Relaxed crystal structures

Cu2GeTeS2 (Imm2), relaxed in r2SCANh:
{"group": "Imm2", "cell": {"a": 3.935, "b": 11.441, "c": 5.558}, "sites": [["Cu", "4d", 0, 0.3153, 0], ["Ge", "2a", 0, 0, 0.0865], ["Te", "2b", 0, 0.5, 0.2778], ["S", "4d", 0, 0.169, 0.2849]]}

Cu2GeTeS2 (Cc), relaxed in r2SCANh:
{"group": "Cc", "cell": {"a": 6.761, "b": 11.672, "c": 6.682, "beta": 108.75}, "sites": [["Ge", "4a", 0, 0.0845, 0], ["Cu", "4a", 0.0183, 0.3959, 0.0144], ["Cu", "4a", 0.0162, 0.7711, -0.026], ["Te", "4a", 0.3953, 0.0886, 0.1128], ["S", "4a", 0.3767, 0.4189, 0.122], ["S", "4a", 0.3755, 0.7386, 0.1144]]}

Cu2HgIn2S5 (C2221), relaxed in r2SCAN:
{"group": "C222_1", "cell": {"a": 5.585, "b": 28.416, "c": 5.572}, "sites": [["In", "4b", 0, 0.0485, 0.25], ["Hg", "4b", 0, 0.2504, 0.25], ["Cu", "4b", 0, 0.452, 0.25], ["In", "4b", 0, 0.6462, 0.25], ["Cu", "4b", 0, 0.857, 0.25], ["S", "4a", 0.2765, 0, 0], ["S", "8c", 0.7473, 0.0965, 0.9742], ["S", "8c", 0.2315, 0.1923, 0.9834]]}
